Relaxed structures from a DFT study of interstitial Si near the interface of SiO2 on Si3N4

They can include metastable forms and reference structures, such as a clean host or a free molecule. Learned potentials proposed many of the starting structures, and made any amorphous part.

A periodic cell (H11N81O75Si98, charge +3, net moment 1 μB), relaxed in r2SCAN:
265
Lattice="11.3 0 0 0 11.3 0 0.0291 0.0511 25.4063" pbc="T T T"
Si 6.819 8.592 0.237
O 6.285 10.123 0.151
Si 3.166 9.729 0.295
O 10.413 10.56 0.293
O 9.02 5.788 0.376
N 1.762 6.493 0.377
N 10.683 7.861 0.421
Si 9.565 2.197 0.712
O 4.907 5.918 0.774
N 4.137 8.363 0.829
N 1.616 9.299 0.865
Si 6.043 4.796 0.995
Si 1.163 1.986 1.108
N 3.723 11.139 1.097
N 8.193 3.006 1.194
O 10.945 3.053 1.295
Si 3.433 3.853 1.309
Si 5.447 10.873 1.267
Si 9.989 6.611 1.361
N 6.183 1.011 1.593
O 2.556 2.514 1.655
N 5.04 3.506 1.681
N 6.578 7.939 1.847
Si 10.576 11.064 1.833
N 9.221 0.84 1.86
Si 1.543 6.181 2.006
Si 7.686 1.526 2.05
N 11.199 5.584 2.09
N 0.613 0.847 2.205
N 7.063 5.243 2.334
N 2.662 4.944 2.366
Si 4.981 8.4 2.385
Si 1.29 9.226 2.558
Si 5.441 2.145 2.686
Si 7.908 3.831 2.678
Si 10.882 4.062 2.711
H 10.246 9.012 2.79
N 5.166 10.038 2.81
Si 7.349 6.848 2.891
N 9.109 7.101 2.863
N 10.937 9.752 2.853
Si 3.731 11.016 2.893
N 1.524 7.592 3.07
N 7.01 2.517 3.376
H 3.835 6.68 3.448
N 9.399 3.878 3.546
N 2.348 10.203 3.519
N 4.256 1.277 3.632
N 0.809 3.349 3.656
N 4.42 7.458 3.737
H 9.692 1.328 3.809
Si 0.703 1.616 3.852
Si 2.263 4.255 3.874
Si 9.73 7.059 4.444
N 10.434 1.33 4.497
N 6.879 6.933 4.577
N 2.311 5.665 4.767
Si 1.545 7.128 4.752
N 1.937 1.134 4.943
N 3.307 3.529 5.016
N 11.24 6.617 4.993
Si 3.508 1.874 5.128
Si 1.93 10.695 5.138
H 7.403 2.49 5.175
Si 5.285 7.113 5.196
Si 9.198 3.825 5.262
N 9.018 5.572 5.543
N 9.07 7.987 5.739
N 0.353 10.369 5.681
Si 10.312 0.297 5.815
N 8.075 2.759 5.91
Si 3.261 4.995 5.978
Si 7.86 6.767 5.957
N 4.831 5.637 6.074
H 0.129 3.407 6.229
N 2.097 7.782 6.238
N 3.188 10.186 6.215
N 8.922 10.752 6.316
N 10.592 3.971 6.353
Si 10.641 5.772 6.357
H 5.635 10.714 6.439
N 5.216 8.271 6.526
N 4.217 1.579 6.679
Si 3.532 8.586 6.838
Si 9.277 9.16 6.929
Si 4.362 11.185 6.976
N 10.834 0.887 7.292
N 2.25 5.224 7.395
N 7.059 6.52 7.414
Si 0.409 10.631 7.386
Si 7.502 2.51 7.536
Si 5.804 5.263 7.478
N 6.112 3.554 7.647
Si 1.953 6.889 7.788
N 7.748 9.198 7.821
Si 8.004 10.941 7.814
N 6.834 0.917 7.933
Si 6.416 8.138 7.898
N 10.773 9.297 7.949
N 1.695 0.185 8.145
Si 4.716 2.571 8.112
N 0.676 3.14 8.279
Si 10.364 3.719 8.255
N 3.309 7.741 8.364
Si 0.611 1.462 8.457
N 8.997 2.731 8.452
Si 2.015 4.107 8.677
N 4.272 10.867 8.697
N 3.318 3.133 8.891
N 4.949 5.542 8.901
N 0.683 7.042 8.954
N 8.93 11.213 9.217
Si 5.702 0.4 9.274
Si 0.267 8.676 9.337
N 10.285 4.96 9.4
Si 4.386 7.029 9.512
N 5.717 8.141 9.501
Si 2.651 10.978 9.464
Si 9.444 1.5 9.632
N 5.133 1.891 9.724
H 5.304 4.967 9.659
H 9.354 5.156 9.752
N 1.725 9.58 9.888
N 11.13 1.3 9.987
N 1.726 4.859 10.184
Si 0.303 5.814 10.189
N 6.522 10.671 10.301
Si 3.605 2.329 10.45
N 2.445 1.027 10.654
Si 8.094 11.219 10.721
N 10.919 8.736 10.908
Si 5.923 9.164 10.884
N 8.47 1.635 11.001
H 8.816 7.096 11.004
N 3.892 6.51 11.069
Si 0.673 0.895 11.422
Si 2.951 5.043 11.396
Si 1.203 9.244 11.499
N 3.689 3.5 11.732
N 11.173 6.285 11.803
Si 9.973 7.584 11.774
O 7.105 8.783 11.949
N 4.502 9.201 11.914
N 0.986 10.714 12.294
N 8.743 10.809 12.264
Si 3.792 7.668 12.351
N 2.053 8.026 12.397
Si 9.108 1.228 12.534
N 10.815 1.644 12.611
O 2.22 5.427 12.797
O 5.619 4.768 12.939
Si 1.152 6.637 12.945
Si 7.479 9.975 13.045
N 6.122 11.093 13.042
Si 4.556 3.563 13.295
N 9.62 8.181 13.331
Si 4.641 10.277 13.336
O 3.291 11.164 13.525
O 5.428 2.259 13.601
H 10.223 8.966 13.565
O 8.06 1.682 13.703
N 4.663 7.076 13.772
Si 1.733 10.781 13.835
Si 6.022 5.984 13.936
O 7.464 6.777 13.897
Si 6.529 1.172 13.99
Si 0.146 1.929 14.164
O 1.248 3.096 14.185
O 0.822 6.912 14.511
Si 8.422 7.954 14.546
O 0.922 0.587 14.644
O 3.631 3.772 14.645
O 1.548 9.439 14.674
N 7.593 9.466 14.681
N 4.864 9.565 14.906
O 10.283 2.243 15.213
O 6.199 5.175 15.338
Si 4.521 7.939 15.273
Si 2.274 3.307 15.443
O 6.405 0.547 15.494
Si 1.531 8.038 15.472
Si 6.294 10.207 15.663
O 3.048 7.638 15.845
O 9.133 7.765 15.975
O 2.435 1.885 16.263
O 5.64 7.413 16.348
O 1.539 4.38 16.459
Si 6.33 5.976 16.738
Si 10.241 2.017 16.813
O 10.51 5.788 16.834
O 0.797 8.259 16.88
O 8.736 1.585 17.138
Si 9.308 6.782 17.246
O 0.073 0.963 17.254
O 7.827 6.101 17.349
O 6.128 9.964 17.263
Si 1.679 0.909 17.383
Si 0.226 4.672 17.41
O 1.965 10.586 17.487
O 10.604 3.368 17.591
O 5.463 5.137 17.773
Si 1.197 9.273 18.098
O 4.649 2.801 18.436
Si 7.954 1.791 18.527
O 7.259 3.253 18.61
Si 5.801 10.779 18.633
O 6.819 0.7 18.703
O 9.675 7.502 18.667
O 11.07 9.727 18.729
O 4.349 0.171 18.8
O 2.224 1.586 18.756
Si 5.784 3.911 18.762
O 0.64 5.122 18.896
Si 3.785 1.647 19.174
O 2.061 8.404 19.195
Si 9.967 8.85 19.53
O 9.045 1.472 19.678
O 8.543 9.565 19.787
O 6.001 9.83 19.94
O 5.708 4.606 20.216
O 3.803 6.558 20.231
Si 0.701 4.996 20.497
Si 2.47 7.473 20.471
O 3.843 2.091 20.735
O 1.754 3.806 20.821
Si 7.339 9.839 20.848
O 1.281 6.453 20.96
O 10.608 8.756 21.04
Si 4.795 5.597 21.098
Si 8.919 0.986 21.209
O 10.568 4.594 21.235
O 7.627 11.321 21.491
O 10.197 0.086 21.638
Si 3.078 3.239 21.56
O 2.847 8.47 21.717
O 8.868 2.419 21.988
O 3.938 4.545 22.005
O 5.757 6.505 22.017
O 7.23 8.719 22.029
Si 10.799 9.97 22.112
Si 9.95 3.57 22.357
O 1.066 10.285 22.418
O 2.599 2.503 22.919
O 11.201 2.703 22.896
Si 6.773 7.407 22.863
Si 2.147 9.211 22.945
O 8.082 6.534 23.314
O 10.06 9.431 23.464
Si 1.272 3.016 23.63
O 9.275 4.303 23.662
O 1.31 4.682 23.771
O 1.24 8.139 23.79
O 3.598 6.563 23.993
O 3.186 9.816 24.065
Si 8.303 5.353 24.394
N 6.058 7.769 24.399
Si 2.454 5.532 24.561
H 9.866 1.827 24.758
O 1.163 2.034 24.948
O 6.873 4.778 24.974
Si 9.893 9.228 25.032
Si 4.633 7.176 25.108
O 3.243 4.251 25.181
Si 1.04 8.001 25.371
O 8.403 8.812 25.394

A periodic cell (H11N81O75Si98, charge +4), relaxed in r2SCAN:
265
Lattice="11.3 0 0 0 11.3 0 0.0291 0.0511 25.4063" pbc="T T T"
O 6.287 10.123 0.141
Si 6.801 8.58 0.196
Si 3.159 9.716 0.285
O 9.001 5.757 0.391
N 1.75 6.424 0.369
N 10.688 7.824 0.453
O 10.393 10.431 0.508
Si 9.548 2.14 0.745
O 4.896 5.913 0.814
N 4.114 8.345 0.805
N 1.602 9.261 0.885
Si 1.161 1.861 1.112
Si 6.036 4.8 1.066
N 3.713 11.115 1.112
O 10.955 2.948 1.329
N 8.213 2.992 1.264
Si 3.422 3.772 1.337
Si 5.451 10.861 1.268
Si 9.965 6.567 1.37
N 6.175 1 1.635
O 2.54 2.427 1.67
N 5.035 3.498 1.749
N 6.561 7.922 1.795
N 9.178 0.796 1.912
Si 1.535 6.088 1.989
Si 10.505 11.027 2.009
Si 7.67 1.52 2.109
N 11.173 5.527 2.107
H 10.577 8.844 2.08
N 0.624 0.717 2.237
N 2.631 4.855 2.391
N 7.088 5.259 2.407
Si 4.972 8.368 2.35
Si 1.441 9.115 2.572
Si 5.438 2.13 2.737
Si 7.918 3.828 2.749
Si 10.874 3.991 2.727
N 9.11 7.241 2.821
N 5.169 10.002 2.803
Si 7.382 6.911 2.877
N 10.841 9.388 2.937
Si 3.748 10.987 2.908
N 1.652 7.502 3.027
N 7.003 2.508 3.435
H 3.847 6.622 3.393
N 9.427 3.8 3.613
N 2.368 10.148 3.553
N 4.256 1.236 3.656
N 0.78 3.253 3.685
N 4.379 7.432 3.697
Si 0.715 1.532 3.868
Si 2.222 4.167 3.894
H 9.675 1.592 3.981
Si 10.056 8.017 4.04
N 10.44 1.073 4.378
N 6.848 7.222 4.511
Si 1.575 7.081 4.728
N 2.132 5.543 4.828
N 11.182 6.932 4.768
N 1.949 1.081 4.956
N 3.325 3.498 5.008
Si 3.516 1.844 5.146
H 7.617 2.335 5.164
Si 5.25 7.179 5.164
Si 1.941 10.656 5.174
Si 9.194 3.868 5.337
N 8.672 5.455 5.506
N 0.345 10.314 5.673
Si 10.29 0.244 5.817
Si 7.774 6.812 5.831
N 9.24 7.847 5.833
N 8.258 2.601 5.933
Si 10.17 6.169 5.862
Si 3.263 4.974 5.963
N 4.833 5.657 5.994
N 2.136 7.73 6.207
H 0.271 4.174 6.278
N 3.178 10.17 6.255
N 8.922 10.656 6.299
N 10.609 4.489 6.418
H 5.635 10.705 6.433
N 5.192 8.297 6.522
N 4.229 1.564 6.683
Si 3.524 8.573 6.86
Si 9.296 9.129 7.041
Si 4.37 11.174 6.991
N 10.814 0.864 7.269
N 7.036 6.571 7.334
N 2.34 5.204 7.414
Si 5.817 5.278 7.414
Si 0.408 10.629 7.398
Si 7.541 2.508 7.525
N 6.141 3.558 7.565
Si 1.982 6.845 7.778
N 7.747 9.182 7.842
Si 8 10.938 7.812
N 6.85 0.923 7.914
Si 6.397 8.137 7.889
N 10.79 9.287 7.973
N 1.684 0.206 8.136
Si 4.738 2.578 8.098
N 0.653 3.181 8.176
Si 10.371 3.857 8.24
Si 0.595 1.501 8.409
N 9.039 2.797 8.429
N 3.309 7.726 8.371
Si 2.025 4.091 8.664
N 4.28 10.875 8.704
N 3.317 3.098 8.878
N 4.986 5.539 8.857
N 0.663 6.998 8.885
N 8.955 11.243 9.184
Si 5.715 0.408 9.275
Si 0.304 8.638 9.339
N 10.264 5.005 9.465
Si 4.403 7.01 9.507
N 5.72 8.137 9.49
Si 2.65 10.987 9.458
Si 9.47 1.543 9.608
H 5.362 4.963 9.606
N 5.167 1.912 9.71
N 1.742 9.568 9.866
N 11.156 1.349 9.959
H 9.416 4.929 10.015
N 1.737 4.844 10.173
Si 0.314 5.805 10.204
N 6.551 10.668 10.272
Si 3.624 2.322 10.446
N 2.464 1.019 10.649
Si 8.12 11.233 10.699
N 10.948 8.705 10.898
Si 5.947 9.162 10.876
N 8.49 1.651 10.973
H 8.835 7.077 11.028
N 3.914 6.49 11.058
Si 0.686 0.904 11.405
Si 2.968 5.028 11.391
Si 1.225 9.238 11.492
N 3.7 3.487 11.727
N 11.205 6.279 11.817
Si 9.994 7.568 11.787
O 7.141 8.786 11.926
N 4.53 9.189 11.901
N 8.764 10.822 12.239
Si 3.818 7.657 12.344
N 0.996 10.713 12.268
N 2.08 8.021 12.385
Si 9.123 1.242 12.515
N 10.832 1.654 12.589
O 2.247 5.421 12.792
O 5.62 4.759 12.945
Si 1.184 6.633 12.952
Si 7.508 9.976 13.031
N 6.144 11.088 13.02
Si 4.56 3.553 13.302
N 9.64 8.178 13.336
Si 4.665 10.268 13.326
O 3.306 11.143 13.5
O 5.428 2.245 13.589
H 10.263 8.938 13.595
O 8.066 1.694 13.672
N 4.674 7.07 13.77
Si 1.747 10.775 13.815
Si 6.033 5.975 13.941
O 7.473 6.775 13.893
Si 6.542 1.169 13.973
Si 0.152 1.927 14.155
O 1.231 3.113 14.207
O 0.849 6.909 14.513
Si 8.434 7.947 14.547
O 0.946 0.592 14.614
O 3.63 3.753 14.647
O 1.541 9.438 14.661
N 7.616 9.467 14.668
N 4.889 9.562 14.895
O 10.267 2.191 15.193
O 6.211 5.168 15.342
Si 4.537 7.939 15.271
O 6.428 0.544 15.476
Si 2.273 3.298 15.458
Si 1.542 8.045 15.475
Si 6.318 10.206 15.654
O 3.062 7.658 15.847
O 9.136 7.752 15.98
O 2.429 1.869 16.265
O 5.651 7.406 16.346
O 1.553 4.371 16.483
Si 6.337 5.967 16.744
Si 10.234 1.984 16.797
O 10.521 5.78 16.844
O 0.8 8.255 16.881
O 8.733 1.552 17.141
O 0.069 0.934 17.241
Si 9.313 6.769 17.253
O 6.146 9.963 17.252
Si 1.675 0.889 17.384
Si 0.223 4.649 17.416
O 7.833 6.091 17.357
O 1.966 10.567 17.5
O 10.598 3.344 17.556
O 5.465 5.13 17.778
Si 1.201 9.254 18.111
O 4.64 2.781 18.424
Si 7.949 1.775 18.525
O 7.253 3.237 18.595
Si 5.801 10.764 18.626
O 6.814 0.687 18.721
O 9.682 7.483 18.679
O 4.346 0.15 18.788
O 2.216 1.569 18.757
Si 5.776 3.889 18.751
O 11.083 9.703 18.768
O 0.611 5.07 18.921
Si 3.78 1.625 19.164
O 2.057 8.369 19.206
Si 9.964 8.829 19.546
O 9.034 1.468 19.687
O 8.538 9.547 19.779
O 5.994 9.805 19.931
O 5.688 4.557 20.22
O 3.781 6.504 20.237
Si 0.68 4.957 20.518
Si 2.458 7.428 20.475
O 3.836 2.061 20.729
Si 7.331 9.808 20.837
O 1.727 3.764 20.855
O 1.262 6.418 20.975
Si 4.775 5.543 21.099
O 10.566 8.742 21.082
Si 8.9 0.967 21.21
O 10.554 4.56 21.279
O 7.624 11.283 21.499
O 10.193 0.087 21.642
Si 3.062 3.191 21.566
O 2.846 8.42 21.729
O 8.837 2.39 22.009
O 3.921 4.497 22.022
O 5.737 6.458 22.015
O 7.229 8.675 22.015
Si 10.799 9.978 22.114
Si 9.925 3.529 22.385
O 1.076 10.267 22.393
Si 6.754 7.368 22.843
O 2.584 2.433 22.922
O 11.164 2.647 22.938
Si 2.141 9.189 22.931
O 8.048 6.484 23.33
O 10.118 9.509 23.532
Si 1.256 2.931 23.637
O 9.248 4.252 23.701
O 1.31 4.595 23.807
O 1.237 8.124 23.801
O 3.594 6.497 24.004
O 3.158 9.815 24.065
Si 8.271 5.309 24.413
N 6.028 7.753 24.374
Si 2.465 5.451 24.564
H 9.824 1.75 24.791
O 1.154 1.928 24.954
O 6.856 4.75 25.042
Si 4.625 7.139 25.103
Si 9.885 9.196 25.061
O 3.264 4.189 25.212
O 8.39 8.763 25.344
Si 1.048 7.943 25.37

A periodic cell (H11N81O75Si98, charge +4), relaxed in r2SCAN:
265
Lattice="11.3 0 0 0 11.3 0 0.0291 0.0511 25.4063" pbc="T T T"
O 8.398 8.744 0.011
Si 6.841 8.574 0.245
O 6.309 10.106 0.161
Si 3.188 9.715 0.288
O 10.431 10.549 0.289
O 9.036 5.778 0.392
N 1.776 6.477 0.368
N 10.704 7.852 0.43
Si 9.575 2.19 0.709
O 4.923 5.905 0.781
N 4.157 8.349 0.833
N 1.636 9.287 0.857
Si 6.062 4.784 0.996
Si 1.18 1.975 1.106
N 3.742 11.125 1.097
N 8.208 2.997 1.211
O 10.952 3.045 1.302
Si 3.455 3.839 1.3
Si 5.466 10.858 1.271
Si 10.011 6.603 1.365
N 6.201 0.997 1.602
O 2.57 2.506 1.66
N 5.059 3.493 1.685
Si 10.59 11.055 1.825
N 9.237 0.83 1.86
N 6.602 7.925 1.865
Si 1.563 6.166 1.993
Si 7.703 1.513 2.057
N 11.218 5.579 2.106
N 0.626 0.838 2.207
N 7.077 5.231 2.341
N 2.686 4.935 2.358
Si 5.001 8.387 2.387
Si 1.303 9.222 2.543
Si 5.457 2.132 2.69
Si 7.917 3.821 2.69
Si 10.889 4.054 2.71
H 10.265 8.996 2.738
N 10.947 9.739 2.848
N 5.179 10.024 2.818
Si 7.371 6.828 2.904
N 9.138 7.089 2.892
Si 3.746 11.002 2.89
N 1.536 7.585 3.058
N 7.026 2.502 3.39
H 3.916 6.623 3.426
N 2.359 10.191 3.517
N 4.268 1.263 3.633
N 9.407 3.898 3.566
N 0.816 3.341 3.657
N 4.442 7.436 3.743
H 9.704 1.316 3.789
Si 0.711 1.608 3.845
Si 2.274 4.238 3.854
N 10.434 1.344 4.493
Si 9.765 7.114 4.467
N 6.909 6.87 4.6
Si 1.6 7.136 4.726
N 2.305 5.646 4.755
N 1.943 1.128 4.94
N 3.317 3.518 5.004
N 11.28 6.671 5.046
Si 3.517 1.863 5.118
Si 1.936 10.69 5.128
H 7.435 2.473 5.168
Si 5.308 7.094 5.202
Si 9.222 3.802 5.275
N 9.087 5.551 5.643
N 0.352 10.372 5.667
Si 10.308 0.306 5.807
N 9.064 7.995 5.75
N 8.089 2.749 5.921
Si 3.266 4.979 5.955
Si 7.89 6.741 5.983
N 4.826 5.63 6.087
H 0.168 3.32 6.231
N 2.139 7.782 6.213
N 3.192 10.185 6.215
N 10.658 3.923 6.346
Si 10.742 5.69 6.311
N 8.916 10.766 6.316
H 5.638 10.711 6.438
N 5.233 8.262 6.525
N 4.217 1.578 6.679
Si 3.555 8.59 6.834
Si 9.269 9.177 6.928
Si 4.365 11.185 6.973
N 10.844 0.905 7.278
N 2.202 5.214 7.359
N 7.066 6.509 7.43
Si 0.415 10.644 7.365
Si 7.495 2.504 7.539
Si 5.804 5.255 7.486
N 6.111 3.549 7.648
Si 1.961 6.896 7.746
N 7.748 9.2 7.824
Si 7.994 10.944 7.816
N 6.826 0.916 7.937
Si 6.423 8.132 7.9
N 10.765 9.325 7.936
N 1.696 0.183 8.141
Si 4.712 2.568 8.106
N 0.667 3.134 8.329
Si 10.359 3.692 8.263
N 3.307 7.726 8.36
Si 0.609 1.449 8.47
N 8.992 2.722 8.459
Si 2.009 4.112 8.67
N 4.27 10.857 8.693
N 0.625 7.046 8.849
N 3.312 3.141 8.881
N 4.938 5.531 8.902
N 8.92 11.207 9.219
Si 5.693 0.395 9.277
N 10.264 5.007 9.316
Si 0.257 8.697 9.307
Si 4.385 7.02 9.513
N 5.713 8.134 9.497
Si 2.652 10.971 9.457
Si 9.436 1.487 9.641
H 9.326 5.247 9.624
N 5.118 1.887 9.718
H 5.287 4.954 9.662
N 1.724 9.564 9.87
N 11.12 1.278 9.99
N 1.726 4.91 10.152
Si 0.284 5.829 10.154
N 6.511 10.666 10.303
Si 3.594 2.326 10.444
N 2.436 1.021 10.645
Si 8.082 11.212 10.725
N 10.921 8.714 10.883
Si 5.915 9.156 10.882
N 8.461 1.626 11.007
H 8.794 7.103 10.979
N 3.894 6.502 11.07
Si 0.663 0.883 11.428
Si 2.945 5.045 11.391
Si 1.205 9.229 11.485
N 3.669 3.498 11.722
N 11.153 6.281 11.769
Si 9.95 7.58 11.757
O 7.097 8.771 11.945
N 4.491 9.192 11.908
Si 3.786 7.658 12.349
N 0.987 10.696 12.282
N 8.734 10.796 12.266
N 2.042 8.005 12.377
Si 9.101 1.218 12.541
N 10.809 1.629 12.612
O 2.196 5.413 12.783
O 5.604 4.755 12.933
Si 1.134 6.625 12.932
Si 7.469 9.959 13.045
N 6.115 11.078 13.04
Si 4.542 3.551 13.293
N 9.608 8.173 13.316
Si 4.633 10.266 13.33
O 3.282 11.145 13.531
O 5.412 2.241 13.582
H 10.232 8.935 13.569
O 8.048 1.67 13.704
N 4.662 7.067 13.767
Si 1.722 10.762 13.835
Si 6.021 5.964 13.932
O 7.459 6.763 13.88
Si 6.517 1.162 13.988
Si 0.139 1.914 14.17
O 1.244 3.078 14.183
O 0.799 6.9 14.494
Si 8.418 7.93 14.544
O 0.907 0.564 14.637
O 3.621 3.761 14.639
O 1.537 9.412 14.656
N 7.573 9.439 14.68
N 4.865 9.542 14.899
O 10.273 2.224 15.213
O 6.2 5.162 15.332
Si 4.512 7.912 15.278
Si 2.267 3.29 15.447
O 6.39 0.531 15.489
Si 1.512 8.018 15.467
Si 6.29 10.194 15.676
O 3.034 7.616 15.827
O 9.141 7.745 15.961
O 2.432 1.865 16.255
O 5.632 7.392 16.346
O 1.534 4.364 16.457
Si 6.331 5.956 16.74
Si 10.237 2 16.817
O 10.513 5.775 16.834
O 0.79 8.246 16.875
O 8.734 1.562 17.141
O 0.074 0.948 17.249
Si 9.312 6.769 17.246
O 7.828 6.094 17.339
O 6.115 9.948 17.267
Si 1.68 0.892 17.384
Si 0.223 4.655 17.416
O 1.967 10.569 17.476
O 10.598 3.353 17.588
O 5.464 5.115 17.768
Si 1.2 9.258 18.097
O 4.651 2.782 18.433
Si 7.954 1.773 18.533
O 7.259 3.236 18.607
Si 5.798 10.764 18.646
O 6.819 0.681 18.701
O 9.676 7.497 18.661
O 11.076 9.716 18.728
O 4.346 0.153 18.807
O 2.225 1.572 18.753
Si 5.784 3.892 18.763
O 0.641 5.104 18.899
Si 3.786 1.632 19.176
O 2.069 8.385 19.185
Si 9.971 8.842 19.531
O 9.045 1.459 19.683
O 8.547 9.556 19.79
O 6.005 9.812 19.948
O 5.712 4.592 20.215
O 3.817 6.549 20.234
Si 0.709 4.983 20.501
Si 2.481 7.46 20.467
O 3.849 2.079 20.735
O 1.762 3.793 20.826
Si 7.346 9.827 20.854
O 1.292 6.441 20.957
O 10.617 8.747 21.039
Si 4.806 5.585 21.101
Si 8.922 0.976 21.216
O 10.577 4.584 21.242
O 7.63 11.31 21.496
O 10.2 0.075 21.645
Si 3.087 3.228 21.561
O 2.855 8.464 21.707
O 8.874 2.41 21.994
O 3.946 4.535 22.009
O 5.775 6.486 22.024
O 7.243 8.706 22.034
Si 10.807 9.96 22.112
Si 9.959 3.557 22.361
O 1.073 10.277 22.423
O 2.611 2.488 22.921
O 11.209 2.686 22.898
Si 6.791 7.391 22.864
Si 2.16 9.203 22.938
O 8.104 6.525 23.322
O 10.07 9.412 23.464
Si 1.282 3.001 23.624
O 9.297 4.288 23.676
O 1.324 4.667 23.77
O 1.255 8.126 23.784
O 3.618 6.552 23.993
O 3.204 9.799 24.061
Si 8.324 5.343 24.4
N 6.081 7.751 24.408
Si 2.474 5.516 24.55
H 9.871 1.821 24.754
O 1.171 2.024 24.95
O 6.895 4.766 24.981
Si 9.909 9.216 25.03
Si 4.653 7.161 25.108
O 3.265 4.236 25.174
Si 1.059 7.988 25.362
